Relaxed structures: amorphous W38Al29Ni21Mo12

A learned potential made each cell by melting and quenching, and DFT then relaxed it at 0 K.

A cell of the glass, with its volume free (Al28Mo12Ni20W37), relaxed in r2SCAN:
97
Lattice="11.2255 0 0 0 11.2255 0 0 0 11.2255" pbc="T T T"
Al 4.479 1.223 0.08
Al 4.997 5.948 0.16
W 7.727 0.864 0.354
W 9.63 5.042 0.36
Al 9.314 7.736 0.611
Mo 1.723 0.722 0.707
Ni 0.474 2.999 0.676
Ni 1.751 9.039 0.944
W 5.941 10.26 1.042
Ni 2.535 6.438 1.118
W 4.228 8.186 1.158
Mo 3.248 3.89 1.383
W 6.747 7.654 1.475
W 6.774 4.826 1.565
Al 8.563 9.95 1.744
Mo 6.099 2.38 1.842
Al 8.842 3.001 1.955
W 0.165 6.817 1.971
Al 3.434 10.364 1.976
Mo 10.354 0.767 2.205
W 11.061 9.432 2.548
Ni 11.047 4.294 2.616
Ni 4.524 6.166 2.572
W 3.868 1.472 2.768
W 1.414 2.395 2.869
W 8.838 5.537 2.899
Ni 9.003 7.952 3.128
W 7.801 0.841 3.256
W 2.139 5.355 3.358
W 2.275 8.005 3.358
Ni 7.104 9.493 3.358
W 4.951 8.68 3.637
Al 1.764 10.92 3.707
W 4.493 3.882 3.759
Al 6.465 6.215 3.875
W 7.174 3.555 4.2
W 10.8 6.292 4.443
Ni 4.055 10.756 4.44
W 9.327 10.079 4.523
Mo 10.986 0.89 4.73
W 9.741 3.384 4.72
W 5.639 1.462 4.77
Al 4.172 6.591 5.009
Mo 0.962 3.8 5.127
Al 2.777 1.733 5.239
Al 7.552 8.179 5.344
W 0.447 9.096 5.309
Ni 6.519 10.503 5.348
Al 8.413 1.084 5.809
Al 8.379 5.504 5.808
Al 3.022 8.935 5.805
Al 1.683 6.553 5.894
Mo 3.351 4.396 6.137
Ni 6.225 6.29 6.385
Mo 5.922 3.88 6.504
W 9.809 7.84 6.696
Al 4.498 11.126 6.804
Mo 10.711 5.074 6.93
Mo 5.427 8.66 6.878
Ni 10.249 10.724 6.929
Mo 10.618 2.061 7.034
Ni 4.273 2.127 7.076
Ni 6.565 1.104 7.191
Al 1.394 11.087 7.186
Al 7.895 10.154 7.348
W 8.296 3.165 7.474
W 1.732 2.725 7.647
W 3.83 6.728 7.738
W 1.023 8.199 7.851
W 7.46 7.724 8.254
Al 1.63 5.373 8.415
Ni 8.428 5.415 8.438
Mo 3.35 9.433 8.377
Al 3.982 3.817 8.637
Al 10.033 9.425 8.912
W 8.7 1.023 9.005
Al 6.054 5.4 8.955
W 3.151 0.785 9.07
Al 6.051 2.135 9.163
Al 10.283 6.585 9.232
W 10.571 3.742 9.273
W 5.834 10.687 9.34
W 0.231 1.164 9.428
W 5.381 8.137 9.881
Al 1.375 10.051 9.934
Al 2.535 7.577 10.143
Ni 3.178 5.272 10.208
Al 2.15 2.974 10.302
W 7.81 3.647 10.438
W 7.799 9.385 10.431
Ni 7.56 6.442 10.579
Ni 0.125 8.082 10.683
Ni 5.155 3.677 10.763
Ni 3.729 10.11 10.815
Ni 9.764 2.126 11.114
Al 0.967 5.241 11.117
W 10.329 10.657 11.22

A cell of the glass, with its volume free (Al30Mo12Ni22W39), relaxed in r2SCAN:
103
Lattice="11.4144 0 0 0 11.4144 0 0 0 11.4144" pbc="T T T"
Al 7.853 1.251 0.01
W 4.432 4.677 0.06
Ni 1.907 9.559 0.212
Al 1.815 5.505 0.299
Al 3.504 7.531 0.371
Al 5.938 8.487 0.377
Al 10.774 8.998 0.423
Al 8.28 9.911 0.433
Mo 4.55 1.741 0.543
Ni 6.062 10.933 0.452
W 11.276 3.811 0.797
Ni 8.489 7.642 0.84
W 1.678 1.041 0.871
Ni 6.75 3.731 1.051
Al 8.683 5.162 1.115
Al 10.832 6.536 1.205
W 10.592 0.328 1.259
Al 3.747 10.464 1.377
Ni 1.479 7.501 1.588
W 2.569 3.452 1.732
Mo 9.228 2.659 1.769
W 6.061 6.252 1.958
Ni 8.11 0.144 2.109
Ni 3.436 5.905 2.106
Al 1.191 9.68 2.341
Al 6.628 1.827 2.515
W 7.026 9.132 2.741
Ni 5.464 11.098 2.783
W 4.863 3.7 2.94
Mo 4.518 8.341 2.947
W 9.646 9.735 2.926
Al 3.39 1.258 3.012
Ni 10.213 5.009 3.095
Al 1.241 5.436 3.111
Al 8.755 7.031 3.059
Mo 0.334 2.786 3.153
Mo 7.314 4.672 3.49
Ni 9.901 0.954 3.653
Al 0.911 0.295 3.751
Ni 2.283 7.565 3.876
W 3.21 10.27 4.272
Al 9.351 3.193 4.374
W 4.359 5.747 4.4
Ni 0.226 9.411 4.419
W 7.703 0.06 4.557
Ni 5.127 1.167 4.578
Al 2.486 3.539 4.563
W 11.224 7.044 4.725
W 6.505 7.22 4.774
Al 6.777 2.571 5.113
W 8.597 8.799 5.07
W 5.714 10.01 5.139
Mo 9.123 5.892 5.372
Al 10.176 11.014 5.444
W 0.024 4.442 5.532
Ni 4.067 8.084 5.622
W 0.313 1.866 5.775
W 2.987 1.13 5.888
W 2.213 5.908 6.046
Al 1.789 8.621 5.956
Mo 4.49 3.366 6.247
Mo 6.981 4.997 6.169
Ni 1.104 10.865 6.252
W 8.926 1.74 6.477
Al 10.763 8.981 6.731
W 5.925 0.463 7.042
W 4.806 6.028 7.069
W 3.662 10.464 7.201
W 6.182 8.34 7.271
W 2.202 3.64 7.415
W 8.307 10.239 7.362
W 8.701 7.359 7.489
W 9.266 4.571 7.721
W 0.133 6.604 7.652
Al 6.699 2.991 7.791
Al 3.112 7.856 7.879
W 10.665 0.114 8.017
Al 11.049 2.707 8.089
W 1.747 0.949 8.294
Ni 1.192 9.422 8.294
Mo 4.2 1.872 8.581
Al 7.064 5.523 8.805
W 8.488 1.469 8.912
Ni 4.748 4.288 8.87
W 2.614 5.686 9.195
Al 10.187 8.951 9.182
Al 5.341 9.896 9.366
Al 0.118 4.721 9.646
Mo 5.049 7.018 9.658
W 7.562 8.105 9.733
Ni 7.541 10.58 9.707
Ni 5.968 0.83 9.809
Ni 3.213 8.949 9.829
Mo 9.607 6.468 10.094
W 0.959 7.522 10.15
W 8.936 3.71 10.237
Al 0.671 10.805 10.224
Al 6.253 3.132 10.302
Mo 3.324 0.109 10.369
W 2.313 3.14 10.375
Ni 9.744 10.993 10.397
W 10.922 1.854 10.552
Ni 6.941 5.857 11.098

A cell of the glass, with its volume free (Al28Mo12Ni20W37), relaxed in r2SCAN:
97
Lattice="11.2254 0 0 0 11.2254 0 0 0 11.2254" pbc="T T T"
Al 0.486 2.826 0.091
Mo 2.281 0.568 0.247
Al 9.298 6.775 0.296
Al 6.748 6.886 0.342
Ni 5.648 3.426 0.438
Mo 7.989 4.474 0.573
W 6.383 9.782 0.843
Ni 10.53 4.719 0.882
W 4.445 5.577 0.939
Al 4.703 1.257 1.083
Al 10.886 0.517 1.513
W 0.743 9.363 1.466
W 2.598 7.384 1.562
Mo 9.38 9.217 1.574
W 3.724 9.926 1.583
W 1.815 4.92 1.699
Mo 8.238 0.293 1.986
Al 6.996 2.551 2.064
Al 11.072 6.786 2.323
Al 1.973 2.258 2.369
Mo 9.754 2.654 2.498
W 5.282 7.802 2.484
W 6.288 5.177 2.567
Al 8.099 7.2 2.75
Ni 6.005 0.469 2.935
W 4.317 3.382 2.872
Ni 3.541 0.55 3.134
Ni 11.099 4.554 3.311
Ni 7.265 9.46 3.341
Ni 1.254 11.118 3.257
Mo 8.426 4.472 3.693
W 2.509 8.809 3.701
Ni 10.798 8.597 3.784
W 3.953 5.811 3.902
W 9.553 0.14 4.101
Ni 2.013 4.079 4.174
Al 5.026 9.915 4.177
Al 0.427 1.832 4.372
W 7.608 2.115 4.555
W 1.387 6.567 4.607
W 9.924 6.283 4.796
Al 5.008 1.425 4.915
Ni 6.024 4.154 4.914
Ni 2.63 1.888 4.961
Al 6.891 6.369 4.955
Al 8.738 8.795 5.095
Al 0.45 10.037 5.351
Al 2.839 10.859 5.436
W 10.084 3.448 5.516
W 7.125 10.92 5.561
Al 3.853 3.749 5.71
Al 4.05 7.828 5.663
Ni 9.701 10.628 6.441
Ni 10.669 8.11 6.466
Ni 1.994 8.643 6.491
W 1.351 3.393 6.712
Ni 8.472 7.001 6.74
Al 6.405 8.233 6.779
W 8.54 1.609 6.875
Mo 8.172 4.424 6.922
Mo 2.485 5.879 6.868
W 5.253 5.698 7.003
W 0.319 1.004 7.058
W 10.845 5.578 7.077
W 4.964 10.339 7.078
W 5.995 2.825 7.171
Mo 3.692 1.397 7.314
W 8.524 9.326 8.015
Ni 11.209 9.77 8.15
Al 2.289 10.497 8.183
Al 3.525 3.982 8.34
Al 1.061 7.55 8.417
Mo 3.881 8.141 8.409
W 6.694 0.448 8.514
W 10.404 2.824 8.535
Ni 9.46 0.302 8.687
Al 7.444 6.673 8.834
Ni 9.869 7.293 8.832
W 1.937 1.942 9.125
W 1.038 4.638 9.26
Al 6.224 9.152 9.308
Al 7.435 3.15 9.366
W 9.518 4.915 9.632
Mo 5.437 5.187 9.62
W 4.875 2.11 9.676
W 2.974 6.225 10.028
W 0.161 0.332 10.093
W 4.318 10.752 10.095
Al 10.548 9.016 10.319
Ni 8.154 8.453 10.426
W 2.129 9.03 10.449
Al 8.493 10.763 10.633
Mo 0.569 6.741 10.999
Al 4.554 8.109 11.023
Ni 6.783 1.155 11.059
W 9.184 2.146 11.127
W 3.116 3.455 11.165

A cell of the glass, with its volume free (Al30Mo12Ni22W39), relaxed in r2SCAN:
103
Lattice="11.4222 0 0 0 11.4222 0 0 0 11.4222" pbc="T T T"
Ni 10.234 1.144 0.094
Ni 4.359 3.82 0.092
Al 3.008 9.324 0.183
Mo 5.634 10.139 0.261
W 1.729 4.246 0.504
W 8.724 5.649 0.612
Ni 4.56 7.475 0.751
W 8.176 10.33 0.935
W 3.655 0.359 1.096
Al 10.6 3.587 1.215
Al 6.034 5.441 1.189
W 5.965 1.658 1.252
W 0.002 6.218 1.303
W 10.76 10.066 1.446
W 7.954 3.22 1.456
W 1.181 1.756 1.783
W 3.442 5.557 1.987
W 1.806 7.801 1.953
Ni 1.692 10.388 2.044
W 7.11 8.075 2.246
Al 9.648 0.995 2.317
Mo 3.557 2.757 2.425
W 9.752 7.87 2.437
Al 5.913 10.498 2.779
Al 4.34 8.353 2.942
W 1.242 4.533 3.098
Ni 7.524 0.925 3.185
Al 7.711 5.572 3.169
Ni 10.049 5.074 3.254
W 5.96 3.491 3.382
Ni 5.345 6.232 3.439
Al 8.637 10.065 3.482
Al 2.984 0.272 3.608
Ni 5.197 1.048 3.708
Al 10.877 2.681 3.813
Ni 8.631 2.97 3.813
Al 0.363 0.233 3.879
Ni 2.695 6.706 4.145
Al 0.301 6.756 4.122
Al 2.158 9.25 4.136
Ni 8.837 7.214 4.541
Mo 1.899 2.491 4.584
W 10.977 9.27 4.634
W 6.48 8.316 4.794
W 3.683 4.373 4.853
Mo 4.465 9.992 5.237
W 9.332 0.553 5.338
W 6.864 11.063 5.265
W 8.625 4.732 5.53
W 6.084 5.235 5.58
Al 4.09 1.362 5.698
Mo 7.02 2.258 5.67
W 11.18 4.416 5.726
Al 4.194 7.267 5.83
W 8.798 9.271 6.036
W 1.956 11.226 6.082
Mo 1.824 5.616 6.42
Mo 10.636 7.246 6.372
W 11.406 1.583 6.488
Mo 1.695 8.389 6.513
Ni 5.091 3.062 6.812
Al 7.904 6.922 6.901
Ni 5.663 0.393 7.163
W 9.148 2.723 7.184
Al 2.413 3.025 7.18
W 6.459 9.23 7.438
W 11.022 10.311 7.371
Ni 4.154 5.068 7.464
Ni 5.712 6.887 7.711
Al 3.832 10.133 7.732
W 8.397 11.366 7.837
Al 9.745 5.248 7.958
W 6.986 4.527 8.051
Ni 3.714 1.26 8.209
Ni 0.128 3.648 8.177
Al 3.194 7.085 8.28
Al 6.804 1.983 8.501
Mo 9.764 8.249 8.505
Al 1.428 0.644 8.637
Al 0.704 6.836 8.608
Ni 10.409 1.221 8.919
W 1.63 9.304 9.022
Al 4.537 3.367 9.073
Al 5.956 10.99 9.298
W 2.192 4.688 9.395
Mo 7.995 6.36 9.573
W 4.778 8.58 9.679
W 5 5.912 9.95
Ni 7.764 9.494 9.877
W 9.207 3.35 9.974
Ni 3.378 11.026 9.995
Al 10.106 10.48 10.074
Ni 5.183 1.462 10.391
Al 0.329 2.629 10.383
W 10.884 5.358 10.369
Mo 7.913 0.853 10.642
W 6.738 3.687 10.631
Mo 2.82 2.019 10.777
W 2.391 6.817 10.863
Ni 0.381 8.58 11.064
Al 6.729 7.762 11.211
Al 9.435 8.068 11.199
Al 1.112 11.327 11.182

A cell of the glass, with its volume free (Al28Mo12Ni20W37), relaxed in r2SCAN:
97
Lattice="11.2248 0 0 0 11.2248 0 0 0 11.2248" pbc="T T T"
W 8.175 10.529 0.024
Mo 9.751 1.631 0.194
Ni 1.734 5.343 0.309
Al 10.595 4.209 0.442
Ni 4.132 6.521 0.522
W 11.104 7.07 0.513
Mo 7.817 3.941 0.591
W 2.866 2.895 0.789
W 5.595 10.955 0.773
W 3.964 9.044 1.041
Ni 5.481 2.462 1.196
W 0.704 1.443 1.631
Mo 8.835 6.052 1.726
W 6.579 8.037 1.689
Al 7.649 1.427 1.79
Al 5.532 4.961 1.823
W 9.36 8.792 1.811
W 1.039 9.767 2.04
Al 2.174 7.392 2.14
Al 3.138 0.557 2.228
Al 9.855 0.079 2.349
W 2.921 4.925 2.498
Mo 9.656 2.943 2.662
Al 0.258 4.999 2.706
W 7.312 10.177 2.923
Ni 4.483 7.054 3.046
Mo 5.564 0.874 3.262
W 10.936 7.48 3.29
Al 4.437 3.113 3.402
Mo 1.699 2.84 3.528
Mo 7.204 3.475 3.461
Mo 3.742 9.654 3.602
Al 6.85 6.041 3.727
Ni 8.548 7.681 4.121
Ni 10.244 9.842 4.158
Ni 10.624 1.504 4.336
Al 9.235 5.121 4.252
W 1.247 11.159 4.284
W 8.152 0.915 4.423
Al 6.186 8.273 4.5
Ni 1.46 8.624 4.609
W 1.975 6.066 4.697
Ni 4.904 5.184 4.905
W 3.394 1.133 5.018
Ni 11.177 3.966 5.024
W 5.617 10.636 5.314
W 3.832 7.905 5.537
Al 8.308 9.63 5.526
W 5.898 2.362 5.635
Al 3.156 3.713 5.577
Mo 10.861 6.55 5.713
Al 1 2.051 6.065
W 9.029 2.693 6.103
W 7.268 4.568 6.115
Al 11.075 9.184 6.367
W 2.778 10.068 6.538
Al 8.408 7.201 6.6
W 10.107 0.338 6.694
Al 5.779 6.616 6.864
W 7.493 0.337 6.991
Ni 1.551 7.598 6.984
W 0.978 4.823 7.188
W 3.291 5.762 7.205
W 4.713 0.838 7.511
W 5.929 9.334 7.483
Al 9.636 4.965 7.582
Ni 2.606 2.826 7.724
W 4.996 3.937 7.765
Ni 10.955 2.62 7.966
Al 6.99 2.494 8.17
Al 1.977 0.709 8.284
Al 3.561 8.199 8.266
W 8.939 9.666 8.442
W 10.441 7.499 8.52
W 7.209 5.056 8.714
Ni 7.384 7.484 8.713
Mo 1.079 9.479 8.77
Ni 8.765 1.051 9.007
Ni 11.017 0.394 9.235
Ni 6.425 11.132 9.296
Al 4.766 6.265 9.389
Al 1.635 6.703 9.363
Al 9.24 3.347 9.548
Ni 0.153 4.812 9.483
Mo 3.887 10.372 9.495
Al 2.835 4.312 9.579
W 4.081 1.78 9.911
W 0.989 2.479 10.183
Ni 9.204 5.739 10.206
W 5.773 8.711 10.257
Al 5.393 3.981 10.534
Al 6.994 1.72 10.626
Al 8.684 7.99 10.613
Ni 1.921 8.491 10.947
Mo 10.736 9.677 10.875
W 1.955 0.04 11.011
W 6.755 6.251 11.059

A cell of the glass, with its volume free (Al30Mo12Ni22W39), relaxed in r2SCAN:
103
Lattice="11.4166 0 0 0 11.4166 0 0 0 11.4166" pbc="T T T"
Mo 3.587 10.61 0.199
W 2.314 7.182 0.37
Ni 8.947 7.739 0.387
Ni 8.329 10.163 0.505
Al 8.168 0.99 0.667
W 6.731 6.296 0.741
Al 5.704 1.958 0.842
Mo 3.228 2.976 1.099
W 7.934 3.733 1.154
Al 4.165 5.551 1.328
Al 10.332 9.438 1.434
Ni 10.795 0.421 1.557
Ni 0.549 2.652 1.697
Ni 10.499 4.604 1.73
Mo 4.633 8.325 1.728
W 1.615 5.008 2.006
W 0.255 7.264 1.961
Al 1.812 0.461 2.086
W 6.18 10.673 2.103
Al 2.145 9.149 2.167
Al 8.958 6.272 2.302
W 7.482 8.449 2.366
Al 5.824 3.998 2.527
W 9.529 2.316 2.678
Ni 7.084 1.602 2.799
Ni 3.89 10.731 2.79
Ni 2.891 6.944 3.046
Al 8.928 11.015 3.015
Al 4.491 1.719 3.135
Al 2.108 2.682 3.52
Al 5.826 6.576 3.472
Ni 9.748 8.552 3.64
W 8.364 4.227 3.947
W 0.43 10.203 3.89
Al 11.134 3.915 3.975
W 3.771 4.71 4.049
Ni 10.754 6.226 3.977
Mo 11.387 1.255 4.13
Ni 5.525 8.918 4.151
Ni 3.113 9.209 4.325
Al 1.253 7.847 4.531
Ni 6.132 2.896 4.603
W 5.693 0.102 4.72
W 2.83 0.249 4.934
W 8.239 6.672 4.905
Al 7.781 9.428 4.852
Mo 8.258 1.325 5.065
Al 1.393 5.391 5.158
W 3.714 6.973 5.472
W 9.953 10.748 5.595
Ni 1.617 3.041 5.739
W 5.762 5.098 5.707
Al 3.993 2.715 5.839
W 10.587 8.193 5.991
W 10.241 2.662 6.213
W 10.109 5.454 6.298
Al 6.242 7.69 6.281
Al 4.488 9.645 6.285
W 0.841 0.74 6.6
Al 6.238 1.758 6.63
Al 7.842 3.795 6.629
W 1.791 9.721 6.687
Ni 1.235 6.941 6.967
W 6.978 10.676 7.032
W 3.193 4.974 7.159
W 3.88 0.545 7.381
Ni 7.842 6.08 7.55
W 8.652 8.58 7.476
W 0.547 4.352 7.757
W 8.54 1.488 8.006
Al 3.559 7.79 7.954
W 10.186 10.848 8.083
W 5.4 5.851 8.215
W 2.46 2.598 8.419
Mo 5.274 3.32 8.428
Ni 6.059 8.417 8.507
Al 0.319 8.735 8.612
Mo 10.302 6.482 8.68
W 9.466 3.949 8.81
Al 6.103 0.838 8.925
W 11.238 1.916 8.902
W 1.734 11.218 9.129
Al 1.696 6.372 9.228
Mo 4.508 10.167 9.183
Mo 7.739 10.288 9.492
Al 7.786 7.327 9.73
Ni 7.23 5.011 9.799
Ni 2.485 8.722 9.764
Ni 9.783 8.996 9.968
Al 7.342 2.697 10.175
W 3.977 1.529 10.26
W 3.116 4.41 10.318
W 4.635 6.956 10.441
W 10.381 0 10.603
Mo 0.544 4.545 10.861
Al 11.259 7.421 10.878
Al 1.348 1.621 11.09
Al 9.361 5.475 11.129
Ni 6.093 11.415 11.065
Mo 10.051 2.693 11.242
Ni 5.466 4.13 11.179
W 6.199 8.915 11.287
Mo 0.998 10.002 11.386
